Relaxed crystal structures

Cu2InGaO4 (P-3m1), relaxed in r2SCANh:
{"group": "P-3m1", "cell": {"a": 3.125, "c": 11.521}, "sites": [["Cu", "2d", "1/3", "2/3", 0.2583], ["In", "1a", 0, 0, 0], ["Ga", "1b", 0, 0, 0.5], ["O", "2d", "1/3", "2/3", 0.0989], ["O", "2d", "1/3", "2/3", 0.4179]]}

Cu18In9Ga8SbO36 (P-3m1), relaxed in r2SCANh:
{"group": "P-3m1", "cell": {"a": 9.486, "c": 11.505}, "sites": [["Sb", "1b", 0, 0, 0.5], ["Ga", "6h", 0.3408, 0, 0.5], ["Ga", "2d", "1/3", "2/3", 0.5058], ["In", "1a", 0, 0, 0], ["In", "6g", 0.3336, 0, 0], ["In", "2d", "1/3", "2/3", 0.0026], ["Cu", "6i", 0.1209, 0.8791, 0.2563], ["Cu", "6i", 0.4441, 0.5559, 0.2587], ["Cu", "6i", 0.7757, 0.2243, 0.2554], ["O", "6i", 0.1113, 0.8887, 0.0974], ["O", "6i", 0.4449, 0.5551, 0.0988], ["O", "6i", 0.7772, 0.2228, 0.0961], ["O", "6i", 0.1252, 0.8748, 0.4158], ["O", "6i", 0.4439, 0.5561, 0.4191], ["O", "6i", 0.7759, 0.2241, 0.4143]]}

TlCu18In8Ga9O36 (P-3m1), relaxed in r2SCANh:
{"group": "P-3m1", "cell": {"a": 9.395, "c": 11.535}, "sites": [["Tl", "1a", 0, 0, 0], ["In", "6g", 0.3346, 0, 0], ["In", "2d", "1/3", "2/3", 0.0001], ["Ga", "1b", 0, 0, 0.5], ["Ga", "6h", 0.3336, 0, 0.5], ["Ga", "2d", "1/3", "2/3", 0.5004], ["Cu", "6i", 0.1134, 0.8866, 0.2598], ["Cu", "6i", 0.4443, 0.5557, 0.2584], ["Cu", "6i", 0.7776, 0.2224, 0.2582], ["O", "6i", 0.1158, 0.8842, 0.1013], ["O", "6i", 0.4443, 0.5557, 0.099], ["O", "6i", 0.7778, 0.2222, 0.0989], ["O", "6i", 0.1113, 0.8887, 0.4187], ["O", "6i", 0.4444, 0.5556, 0.418], ["O", "6i", 0.7776, 0.2224, 0.4178]]}

Cu18In9Ga8IrO36 (P-3m1), relaxed in r2SCANh:
{"group": "P-3m1", "cell": {"a": 9.41, "c": 11.495}, "sites": [["Ir", "1b", 0, 0, 0.5], ["Ga", "6h", 0.3362, 0, 0.5], ["Ga", "2d", "1/3", "2/3", 0.5027], ["In", "1a", 0, 0, 0], ["In", "6g", 0.3331, 0, 0], ["In", "2d", "1/3", "2/3", 0.0012], ["Cu", "6i", 0.111, 0.889, 0.2594], ["Cu", "6i", 0.4444, 0.5556, 0.2584], ["Cu", "6i", 0.7773, 0.2227, 0.2572], ["O", "6i", 0.1109, 0.8891, 0.0993], ["O", "6i", 0.4447, 0.5553, 0.0988], ["O", "6i", 0.7777, 0.2223, 0.0977], ["O", "6i", 0.1144, 0.8856, 0.4197], ["O", "6i", 0.4442, 0.5558, 0.4182], ["O", "6i", 0.7768, 0.2232, 0.4165]]}

Cu17AuIn9Ga9O36 (P3m1), relaxed in r2SCANh:
{"group": "P3m1", "cell": {"a": 9.378, "c": 11.571}, "sites": [["Au", "1a", 0, 0, 0.2567], ["Cu", "1b", "1/3", "2/3", 0.259], ["Cu", "1c", "2/3", "1/3", 0.2587], ["Cu", "6e", 0.3315, 0.0017, 0.258], ["Cu", "3d", 0.1144, 0.8856, 0.7411], ["Cu", "3d", 0.4444, 0.5556, 0.7423], ["Cu", "3d", 0.7754, 0.2246, 0.7414], ["In", "3d", 0.2223, 0.7777, 0.0012], ["In", "3d", 0.5554, 0.4446, 0.0016], ["In", "3d", 0.8875, 0.1125, 0.9935], ["Ga", "3d", 0.2224, 0.7776, 0.5001], ["Ga", "3d", 0.5552, 0.4448, 0.499], ["Ga", "3d", 0.8875, 0.1125, 0.5035], ["O", "1a", 0, 0, 0.0849], ["O", "1b", "1/3", "2/3", 0.1], ["O", "1c", "2/3", "1/3", 0.0997], ["O", "6e", 0.332, 0.0012, 0.0982], ["O", "1a", 0, 0, 0.4286], ["O", "1b", "1/3", "2/3", 0.4182], ["O", "1c", "2/3", "1/3", 0.4179], ["O", "6e", 0.3333, 0.0005, 0.4181], ["O", "3d", 0.1128, 0.8872, 0.899], ["O", "3d", 0.4445, 0.5555, 0.9019], ["O", "3d", 0.7758, 0.2242, 0.9002], ["O", "3d", 0.1127, 0.8873, 0.5831], ["O", "3d", 0.4445, 0.5555, 0.5825], ["O", "3d", 0.7773, 0.2227, 0.5824]]}

Cu17In9Ga9RhO36 (P3m1), relaxed in r2SCANh:
{"group": "P3m1", "cell": {"a": 9.358, "c": 11.573}, "sites": [["Rh", "1a", 0, 0, 0.2569], ["Cu", "1b", "1/3", "2/3", 0.2592], ["Cu", "1c", "2/3", "1/3", 0.2589], ["Cu", "6e", 0.315, 0.0013, 0.258], ["Cu", "3d", 0.1166, 0.8834, 0.7411], ["Cu", "3d", 0.4451, 0.5549, 0.7423], ["Cu", "3d", 0.7749, 0.2251, 0.7415], ["In", "3d", 0.2222, 0.7778, 0.0015], ["In", "3d", 0.5553, 0.4447, 0.0026], ["In", "3d", 0.8883, 0.1117, 0.9929], ["Ga", "3d", 0.2221, 0.7779, 0.5001], ["Ga", "3d", 0.5553, 0.4447, 0.4989], ["Ga", "3d", 0.8888, 0.1112, 0.5031], ["O", "1a", 0, 0, 0.0828], ["O", "1b", "1/3", "2/3", 0.101], ["O", "1c", "2/3", "1/3", 0.101], ["O", "6e", 0.3308, 0.0011, 0.099], ["O", "1a", 0, 0, 0.4312], ["O", "1b", "1/3", "2/3", 0.4177], ["O", "1c", "2/3", "1/3", 0.4169], ["O", "6e", 0.3315, 0.0002, 0.4172], ["O", "3d", 0.1138, 0.8862, 0.898], ["O", "3d", 0.4447, 0.5553, 0.9023], ["O", "3d", 0.7756, 0.2244, 0.9007], ["O", "3d", 0.114, 0.886, 0.584], ["O", "3d", 0.4449, 0.5551, 0.5819], ["O", "3d", 0.7772, 0.2228, 0.582]]}

Cu14In6Ga7IrO28 (P-3), relaxed in r2SCANh:
{"group": "P-3", "cell": {"a": 8.229, "c": 11.517}, "sites": [["Ir", "1a", 0, 0, 0], ["In", "6g", 0.1431, 0.4261, -0.0001], ["Ga", "1b", 0, 0, 0.5], ["Ga", "6g", 0.1428, 0.4282, 0.4999], ["Cu", "6g", 0.1816, 0.2267, 0.257], ["Cu", "6g", 0.4754, 0.0948, 0.2582], ["Cu", "2d", "1/3", "2/3", 0.258], ["O", "6g", 0.1826, 0.2276, 0.0972], ["O", "6g", 0.4773, 0.0939, 0.0989], ["O", "2d", "1/3", "2/3", 0.0989], ["O", "6g", 0.1901, 0.2375, 0.417], ["O", "6g", 0.4758, 0.0952, 0.4178], ["O", "2d", "1/3", "2/3", 0.4175]]}

TlCu18In9Ga8O36 (P-3m1), relaxed in r2SCAN:
{"group": "P-3m1", "cell": {"a": 9.489, "c": 11.538}, "sites": [["Tl", "1b", 0, 0, 0.5], ["Ga", "6h", 0.3395, 0, 0.5], ["Ga", "2d", "1/3", "2/3", 0.5048], ["In", "1a", 0, 0, 0], ["In", "6g", 0.3337, 0, 0], ["In", "2d", "1/3", "2/3", 0.0025], ["Cu", "6i", 0.1198, 0.8802, 0.2564], ["Cu", "6i", 0.4441, 0.5559, 0.2588], ["Cu", "6i", 0.7758, 0.2242, 0.2558], ["O", "6i", 0.1113, 0.8887, 0.0978], ["O", "6i", 0.4449, 0.5551, 0.0993], ["O", "6i", 0.7773, 0.2227, 0.0967], ["O", "6i", 0.1248, 0.8752, 0.4151], ["O", "6i", 0.4439, 0.5561, 0.4189], ["O", "6i", 0.7762, 0.2238, 0.4145]]}

TlCu14In7Ga6O28 (P-3), relaxed in r2SCANh:
{"group": "P-3", "cell": {"a": 8.368, "c": 11.511}, "sites": [["Tl", "1b", 0, 0, 0.5], ["Ga", "6g", 0.1438, 0.436, 0.5011], ["In", "1a", 0, 0, 0], ["In", "6g", 0.143, 0.4288, 0.0005], ["Cu", "6g", 0.203, 0.2547, 0.2562], ["Cu", "6g", 0.4788, 0.0961, 0.2564], ["Cu", "2d", "1/3", "2/3", 0.2584], ["O", "6g", 0.1909, 0.2383, 0.0972], ["O", "6g", 0.4767, 0.0957, 0.097], ["O", "2d", "1/3", "2/3", 0.0985], ["O", "6g", 0.2116, 0.2664, 0.4152], ["O", "6g", 0.4775, 0.0968, 0.4157], ["O", "2d", "1/3", "2/3", 0.4189]]}
